Relaxed structures: Pnma Ca3SiO(100) on P-4m2 AlGaAs2(100) [zincblende (110)]

1 cell of Ca3SiO(100) on 3 of AlGaAs2(100), with [001] along [011]; the film is strained by +4.6% and +4.2% in the plane and −1.6% along its normal. The learned potential PET-MAD placed the film on the substrate, for up to three pairs of terminations. DFT then relaxed up to 6 Å on each side of the interface, with the rest of the substrate held and the rest of the film rigid, and the same atoms of each slab alone.

The interface (18 Al, 36 As, 42 Ca, 18 Ga, 14 O and 14 Si atoms), relaxed in r2SCAN+rVV10:
142
Lattice="3.9959 5.6719 0 -7.9918 5.6719 0 0 0 60.48" pbc="T T F"
As -2.001 4.082 7.424
As 1.995 4.082 7.424
As -2.001 9.754 7.424
Ga -3.999 5.254 8.116
Ga -0.003 5.254 8.116
Ga -3.999 10.925 8.116
Al -1.998 2.846 9.556
Al 1.998 2.847 9.556
Al -1.998 8.518 9.556
As -0.002 1.431 9.673
As -3.998 7.103 9.673
As -0.002 7.103 9.673
As -1.995 4.216 11.628
As 2.001 4.216 11.628
As -1.995 9.888 11.628
Ga -3.992 5.654 11.671
Ga 0.003 5.654 11.671
Ga -3.992 11.325 11.671
As 0 1.421 13.65
Al -1.998 2.836 13.65
Al 1.998 2.836 13.65
As -3.996 7.093 13.65
As 0 7.093 13.65
Al -1.998 8.508 13.65
Ga 0 0 15.648
As -1.998 4.251 15.648
As 1.998 4.251 15.648
Ga -3.996 5.672 15.648
Ga 0 5.672 15.648
As -1.998 9.923 15.648
As 0 1.421 17.646
Al -1.998 2.836 17.646
Al 1.998 2.836 17.646
As -3.996 7.093 17.646
As 0 7.093 17.646
Al -1.998 8.508 17.646
Ga 0 0 19.644
As -1.998 4.251 19.644
As 1.998 4.251 19.644
Ga -3.996 5.672 19.644
Ga 0 5.672 19.644
As -1.998 9.923 19.644
As 0 1.421 21.642
Al -1.998 2.836 21.642
Al 1.998 2.836 21.642
As -3.996 7.093 21.642
As 0 7.093 21.642
Al -1.998 8.508 21.642
Ga 0 0 23.64
As -1.998 4.251 23.64
As 1.998 4.251 23.64
Ga -3.996 5.672 23.64
Ga 0 5.672 23.64
As -1.998 9.923 23.64
As 0.021 1.44 25.612
Al -2.019 2.839 25.637
As -3.995 7.104 25.618
As -0.011 7.098 25.629
Al -5.962 8.504 25.605
Al -2.003 8.54 25.727
Ga -3.962 5.609 27.534
As -2.037 4.165 27.626
As 2.065 4.335 27.569
Ga -0.088 5.606 27.562
Ga -7.873 5.712 27.599
As -1.963 9.825 27.918
As -0.118 1.861 29.403
Al -5.8 8.389 29.361
As -3.938 6.837 29.688
As -0.043 6.563 29.773
Al -1.857 8.13 30.17
Ca -2.522 3.655 30.402
Al 2.164 6.112 30.595
Ca -6.487 5.575 30.947
Ca 0.335 2.783 32.408
O -1.65 4.326 32.406
Si -1.518 8.867 32.511
Ca -3.58 5.989 32.568
O -5.709 7.099 32.576
Si 2.697 5.769 32.817
Ca -0.351 5.949 33.376
Ca -4.626 8.753 33.788
Ca -2.619 3.147 34.058
Ca -6.493 5.777 34.196
Si 0.281 2.792 35.632
O 0.336 7.133 35.552
Ca -1.793 8.281 35.606
Si -3.656 5.727 35.673
Ca 2.397 5.86 35.711
O -3.665 9.9 35.653
Ca -0.561 5.485 37.153
Ca -4.885 8.567 37.156
Ca -2.897 2.894 37.264
Ca -6.552 5.483 37.258
Ca 0.139 2.586 38.837
O -1.697 4.24 38.84
Si 2.3 5.662 38.819
Ca -3.537 5.897 38.844
O -5.694 7.078 38.839
Si -1.705 8.496 38.855
Ca -0.499 5.586 40.418
Ca -4.835 8.668 40.422
Ca -2.827 2.998 40.527
Ca -6.497 5.588 40.522
Si 0.295 2.824 42.083
Si -3.693 5.662 42.119
Ca 2.457 5.898 42.11
O 0.3 7.078 42.104
Ca -1.858 8.258 42.101
O -3.695 9.912 42.104
Ca -0.561 5.485 43.682
Ca -4.885 8.567 43.685
Ca -2.897 2.894 43.793
Ca -6.552 5.483 43.787
Si 2.3 5.662 45.347
Ca 0.139 2.586 45.366
O -1.697 4.24 45.369
Ca -3.537 5.897 45.373
O -5.694 7.078 45.368
Si -1.705 8.496 45.383
Ca -0.499 5.586 46.947
Ca -4.835 8.668 46.951
Ca -2.827 2.998 47.056
Ca -6.497 5.588 47.051
Si 0.261 2.787 48.538
Si -3.723 5.636 48.598
Ca 2.468 5.912 48.597
O 0.289 7.065 48.605
Ca -1.834 8.306 48.612
O -3.711 9.903 48.606
Ca -0.671 5.375 49.992
Ca -4.974 8.431 49.993
Ca -2.965 2.682 50.595
Ca -6.74 5.361 50.589
Si 2.174 5.495 51.714
Ca -3.625 5.769 51.667
Ca 0.173 2.65 51.781
O -1.592 4.346 51.82
O -5.647 7.226 51.82
Si -1.861 8.275 51.764
Ca -0.48 5.917 53.071
Ca -4.534 8.798 53.072

The strained slab of Pnma Ca3SiO(100) alone (42 Ca, 14 O and 14 Si atoms), relaxed in r2SCAN+rVV10:
70
Lattice="3.9959 5.6719 0 -7.9918 5.6719 0 0 0 35.84" pbc="T T F"
Ca -2.883 2.667 6.946
Ca -6.834 5.469 6.945
O -1.76 4.245 8.191
Ca -3.558 5.909 8.25
O -5.719 7.053 8.19
Ca 0.303 2.878 8.32
Si 2.502 6.008 8.259
Si -1.525 8.8 8.289
Ca -0.429 5.924 9.443
Ca -4.585 8.876 9.446
Ca -2.625 3.205 10.017
Ca -6.408 5.889 10.016
Si 0.375 2.981 11.408
Si -3.606 5.834 11.449
Ca 2.465 5.951 11.414
O 0.356 7.216 11.411
Ca -1.79 8.408 11.424
O -3.631 10.046 11.409
Ca -0.512 5.609 12.972
Ca -4.835 8.691 12.975
Ca -2.848 3.018 13.082
Ca -6.503 5.608 13.077
Si 2.349 5.786 14.637
Ca 0.188 2.71 14.656
O -1.648 4.365 14.658
Ca -3.488 6.022 14.663
O -5.645 7.202 14.658
Si -1.656 8.621 14.673
Ca -0.45 5.71 16.236
Ca -4.786 8.793 16.241
Ca -2.778 3.123 16.346
Ca -6.448 5.712 16.341
Si 0.344 2.949 17.902
Si -3.644 5.786 17.937
Ca 2.506 6.022 17.928
O 0.349 7.202 17.922
Ca -1.809 8.382 17.919
O -3.646 10.037 17.922
Ca -0.512 5.609 19.5
Ca -4.835 8.691 19.503
Ca -2.848 3.018 19.611
Ca -6.503 5.608 19.605
Ca 0.188 2.71 21.184
O -1.648 4.365 21.187
Si 2.349 5.786 21.166
Ca -3.488 6.022 21.192
O -5.645 7.202 21.186
Si -1.656 8.621 21.202
Ca -0.45 5.71 22.765
Ca -4.786 8.793 22.769
Ca -2.778 3.123 22.875
Ca -6.448 5.712 22.869
Si 0.31 2.911 24.357
Si -3.674 5.76 24.417
Ca 2.517 6.037 24.416
O 0.338 7.189 24.423
Ca -1.785 8.43 24.431
O -3.662 10.028 24.424
Ca -0.622 5.5 25.811
Ca -4.925 8.555 25.811
Ca -2.916 2.806 26.414
Ca -6.691 5.485 26.408
Si 2.223 5.619 27.533
Ca -3.576 5.894 27.485
Ca 0.223 2.774 27.599
O -1.543 4.471 27.638
O -5.598 7.35 27.639
Si -1.812 8.399 27.582
Ca -0.431 6.041 28.889
Ca -4.485 8.922 28.89

The interface (18 Al, 36 As, 42 Ca, 18 Ga, 14 O and 14 Si atoms), relaxed in r2SCAN+rVV10:
142
Lattice="3.9959 5.6719 0 -7.9918 5.6719 0 0 0 60.48" pbc="T T F"
As -0.009 1.241 7.343
As -4.005 6.913 7.343
As -0.009 6.913 7.343
Al -2.007 2.427 8
Al -6.002 8.099 8
Al -2.006 8.099 8
Ga 0 0.022 9.491
Ga -3.996 5.694 9.491
Ga 0 5.694 9.491
As -5.995 4.26 9.582
As -1.999 4.26 9.582
As 1.997 4.26 9.582
As -0.003 1.405 11.557
Al -2 2.828 11.582
As -3.999 7.076 11.557
As -0.003 7.076 11.557
Al -5.996 8.499 11.582
Al -2 8.499 11.582
Ga 0 0 13.568
As -1.998 4.251 13.568
As 1.998 4.251 13.568
Ga -3.996 5.672 13.568
Ga 0 5.672 13.568
As -1.998 9.923 13.568
As 0 1.421 15.566
Al -1.998 2.836 15.566
Al 1.998 2.836 15.566
As -3.996 7.093 15.566
As 0 7.093 15.566
Al -1.998 8.508 15.566
Ga 0 0 17.564
As -1.998 4.251 17.564
As 1.998 4.251 17.564
Ga -3.996 5.672 17.564
Ga 0 5.672 17.564
As -1.998 9.923 17.564
As 0 1.421 19.562
Al -1.998 2.836 19.562
Al 1.998 2.836 19.562
As -3.996 7.093 19.562
As 0 7.093 19.562
Al -1.998 8.508 19.562
Ga 0 0 21.56
As -1.998 4.251 21.56
As 1.998 4.251 21.56
Ga -3.996 5.672 21.56
Ga 0 5.672 21.56
As -1.998 9.923 21.56
As 0 1.421 23.558
Al -1.998 2.836 23.558
Al 1.998 2.836 23.558
As -3.996 7.093 23.558
As 0 7.093 23.558
Al -1.998 8.508 23.558
As 1.992 4.272 25.527
Ga -3.969 5.647 25.517
Ga -3.999 11.333 25.531
As -5.984 4.255 25.555
As -1.995 4.252 25.557
Ga -0.023 5.725 25.652
Al -6.036 8.389 27.405
As -0.014 1.365 27.487
Al -2.008 2.725 27.465
As -3.899 7.109 27.537
Al -1.889 8.559 27.573
As -0.005 6.993 27.802
Ga -3.897 5.346 29.215
As 2.049 4.082 29.424
As -6.09 4.435 29.56
As -2.052 3.774 29.721
Ca -0.254 0.725 30.218
Ga 0.048 4.691 30.611
Ca -0.631 7.955 30.834
Ga -4.571 8.599 30.931
O 0.138 1.074 32.447
Ca -5.808 5.088 32.439
Ca -1.802 2.639 32.63
O -3.92 3.703 32.646
Si 0.203 5.489 32.792
Si -3.596 8.032 32.854
Ca 1.343 2.475 33.794
Ca -2.884 5.343 33.955
Ca 3.145 5.42 34.039
Ca -0.74 8.071 34.245
O 2.133 3.8 35.695
Si -5.9 5.194 35.693
Si -1.843 2.415 35.755
Ca -0.003 4.989 35.769
O -1.897 6.617 35.765
Ca -3.773 8.241 35.834
Ca 1.244 2.191 37.269
Ca -3.079 5.274 37.272
Ca 2.904 5.272 37.379
Ca -0.751 7.862 37.374
Si -3.886 8.04 38.934
O 0.108 0.947 38.955
Ca -1.732 2.604 38.96
O -3.889 3.784 38.955
Ca -6.047 4.964 38.953
Si 0.101 5.203 38.97
Ca 1.306 2.292 40.533
Ca -3.03 5.375 40.538
Ca 2.974 5.377 40.643
Ca -0.695 7.966 40.638
Si -1.888 2.368 42.234
O 2.105 3.785 42.219
Ca -0.053 4.964 42.216
Si -5.892 5.203 42.199
O -1.889 6.619 42.219
Ca -3.73 8.276 42.225
Ca 1.244 2.191 43.797
Ca -3.079 5.274 43.8
Ca 2.904 5.272 43.908
Ca -0.751 7.862 43.902
O 0.108 0.947 45.484
Ca -1.732 2.604 45.488
O -3.889 3.784 45.483
Ca -6.047 4.964 45.482
Si 0.101 5.203 45.499
Si -3.886 8.04 45.463
Ca 1.306 2.292 47.062
Ca -3.03 5.375 47.066
Ca 2.974 5.377 47.171
Ca -0.695 7.966 47.167
Si -1.917 2.342 48.714
O 2.094 3.772 48.72
Ca -0.029 5.012 48.728
Si -5.925 5.165 48.654
O -1.906 6.61 48.721
Ca -3.719 8.291 48.713
Ca 1.134 2.082 50.108
Ca -3.169 5.138 50.108
Ca 2.836 5.06 50.711
Ca -0.938 7.739 50.705
Ca -1.82 2.476 51.782
Si -4.012 7.873 51.83
O 0.213 1.053 51.935
O -3.841 3.932 51.935
Ca -6.013 5.028 51.896
Si -0.056 4.981 51.879
Ca 1.326 2.624 53.186
Ca -2.729 5.505 53.187

The interface (18 Al, 36 As, 42 Ca, 18 Ga, 14 O and 14 Si atoms), relaxed in r2SCAN+rVV10:
142
Lattice="3.9959 5.6719 0 -7.9918 5.6719 0 0 0 60.48" pbc="T T F"
As -2.001 4.082 7.383
As 1.995 4.082 7.383
As -2.001 9.754 7.383
Ga -3.999 5.254 8.075
Ga -0.003 5.254 8.075
Ga -3.999 10.925 8.075
Al -1.998 2.846 9.514
Al 1.998 2.847 9.514
Al -1.998 8.518 9.514
As -0.002 1.431 9.632
As -3.998 7.103 9.632
As -0.002 7.103 9.632
As -1.995 4.216 11.587
As 2.001 4.216 11.587
Ga -3.992 5.654 11.63
Ga 0.003 5.654 11.63
As -1.995 9.888 11.587
Ga -3.992 11.325 11.63
As 0 1.421 13.608
Al -1.998 2.836 13.608
Al 1.998 2.836 13.608
As -3.996 7.093 13.608
As 0 7.093 13.608
Al -1.998 8.508 13.608
Ga 0 0 15.606
As -1.998 4.251 15.606
As 1.998 4.251 15.606
Ga -3.996 5.672 15.606
Ga 0 5.672 15.606
As -1.998 9.923 15.606
As 0 1.421 17.604
Al -1.998 2.836 17.604
Al 1.998 2.836 17.604
As -3.996 7.093 17.604
As 0 7.093 17.604
Al -1.998 8.508 17.604
Ga 0 0 19.602
As -1.998 4.251 19.602
As 1.998 4.251 19.602
Ga -3.996 5.672 19.602
Ga 0 5.672 19.602
As -1.998 9.923 19.602
As 0 1.421 21.6
Al -1.998 2.836 21.6
Al 1.998 2.836 21.6
As -3.996 7.093 21.6
As 0 7.093 21.6
Al -1.998 8.508 21.6
Ga 0 0 23.598
As -1.998 4.251 23.598
As 1.998 4.251 23.598
Ga -3.996 5.672 23.598
Ga 0 5.672 23.598
As -1.998 9.923 23.598
As -0.01 1.434 25.576
Al 1.981 2.838 25.592
As -3.976 7.106 25.578
As -0.002 7.102 25.58
Al -1.969 8.503 25.567
Al -2.007 2.869 25.689
As -5.934 4.329 27.538
Ga 0.029 5.599 27.492
Ga 3.912 5.619 27.505
As 1.969 4.171 27.573
Ga -3.883 5.704 27.567
As -1.968 4.146 27.887
Al -1.83 8.349 29.3
As -4.135 7.506 29.392
As -0.045 0.911 29.705
As 0.044 6.825 29.653
Al -1.864 2.435 30.165
Ca 1.493 3.71 30.348
Al -5.876 6.141 30.623
Ca -2.504 5.548 30.925
O 2.329 4.301 32.391
Ca -3.68 8.441 32.383
Si -1.572 3.148 32.515
Ca 0.431 6.048 32.54
O -1.735 7.083 32.564
Si -5.354 5.729 32.827
Ca 3.574 5.805 33.62
Ca -0.727 8.71 33.9
Ca 1.292 3.075 33.954
Ca -2.523 5.722 34.139
O 0.345 1.485 35.588
Ca -1.803 2.638 35.636
Si 0.363 5.756 35.648
Si -3.694 8.525 35.642
O -3.659 4.277 35.684
Ca -5.565 5.909 35.739
Ca 1.178 3.027 37.179
Ca -2.491 5.616 37.182
Ca 3.513 5.618 37.29
Ca -0.823 8.7 37.284
Si -1.684 2.849 38.845
O 2.313 4.271 38.866
Si -5.671 5.687 38.881
Ca 0.477 5.926 38.864
O -1.682 7.105 38.865
Ca -3.838 8.286 38.87
Ca 1.115 2.926 40.444
Ca -2.54 5.515 40.448
Ca -0.879 8.596 40.549
Ca 3.444 5.513 40.553
O 0.317 1.433 42.13
Ca -1.841 2.614 42.136
O -3.681 4.271 42.13
Si 0.321 5.687 42.109
Ca -5.518 5.926 42.127
Si -3.682 8.522 42.145
Ca 1.178 3.027 43.708
Ca -2.491 5.616 43.711
Ca 3.513 5.618 43.819
Ca -0.823 8.7 43.813
Si -1.684 2.849 45.373
O 2.313 4.271 45.395
Si -5.671 5.687 45.409
Ca 0.477 5.926 45.392
O -1.682 7.105 45.394
Ca -3.838 8.286 45.399
Ca 1.115 2.926 46.973
Ca -2.54 5.515 46.977
Ca 3.444 5.513 47.082
Ca -0.879 8.596 47.077
O 0.31 1.41 48.62
Ca -1.818 2.645 48.649
O -3.689 4.249 48.622
Si 0.299 5.648 48.619
Ca -5.49 5.95 48.61
Si -3.707 8.484 48.615
Ca 3.421 5.437 50.091
Ca -0.953 8.535 50.087
Ca 1.095 2.79 50.544
Ca -2.664 5.444 50.548
Si -5.743 5.569 51.746
Ca 0.424 5.835 51.724
Si -1.796 2.665 51.794
O 2.473 4.419 51.889
O -1.581 7.295 51.887
Ca -3.804 8.335 51.879
Ca -0.409 0.333 53.124
Ca -4.449 3.2 53.123

The strained slab of Pnma Ca3SiO(100) alone (42 Ca, 14 O and 14 Si atoms), relaxed in r2SCAN+rVV10:
70
Lattice="3.9959 5.6719 0 -7.9918 5.6719 0 0 0 35.84" pbc="T T F"
Ca 1.076 2.637 6.918
Ca -2.877 5.444 6.919
O 2.209 4.231 8.154
Ca 0.443 5.939 8.192
O -1.749 7.041 8.155
Si -1.557 3.11 8.277
Si -5.515 5.997 8.257
Ca -3.713 8.549 8.29
Ca 3.537 5.886 9.504
Ca -0.636 8.854 9.498
Ca 1.317 3.194 9.95
Ca -2.424 5.854 9.953
O 0.362 1.572 11.413
Ca -1.804 2.748 11.431
O -3.631 4.406 11.411
Si 0.391 5.855 11.407
Ca -5.526 5.979 11.403
Si -3.616 8.685 11.402
Ca 1.212 3.136 12.971
Ca -2.457 5.726 12.974
Ca 3.548 5.727 13.082
Ca -0.789 8.809 13.076
Si -1.65 2.959 14.636
O 2.347 4.38 14.657
Si -5.637 5.796 14.672
Ca 0.511 6.035 14.655
O -1.647 7.215 14.657
Ca -3.804 8.395 14.662
Ca 1.15 3.035 16.235
Ca -2.506 5.624 16.24
Ca 3.478 5.623 16.345
Ca -0.845 8.705 16.34
O 0.351 1.543 17.921
Ca -1.806 2.723 17.927
O -3.647 4.38 17.921
Si 0.356 5.796 17.901
Ca -5.483 6.035 17.918
Si -3.648 8.631 17.936
Ca 1.212 3.136 19.499
Ca -2.457 5.726 19.503
Ca 3.548 5.727 19.61
Ca -0.789 8.809 19.604
Si -1.65 2.959 21.165
O 2.347 4.38 21.186
Si -5.637 5.796 21.201
Ca 0.511 6.035 21.183
O -1.647 7.215 21.185
Ca -3.804 8.395 21.191
Ca 1.15 3.035 22.764
Ca -2.506 5.624 22.768
Ca 3.478 5.623 22.873
Ca -0.845 8.705 22.869
O 0.345 1.52 24.412
Ca -1.784 2.754 24.441
O -3.655 4.359 24.413
Si 0.333 5.758 24.41
Ca -5.456 6.06 24.401
Si -3.673 8.594 24.407
Ca 3.456 5.547 25.883
Ca -0.919 8.644 25.878
Ca 1.129 2.9 26.335
Ca -2.63 5.553 26.339
Si -5.709 5.678 27.538
Ca 0.459 5.945 27.515
Si -1.762 2.774 27.585
O 2.507 4.528 27.681
O -1.547 7.405 27.679
Ca -3.77 8.445 27.67
Ca -0.375 0.443 28.916
Ca -4.415 3.309 28.914
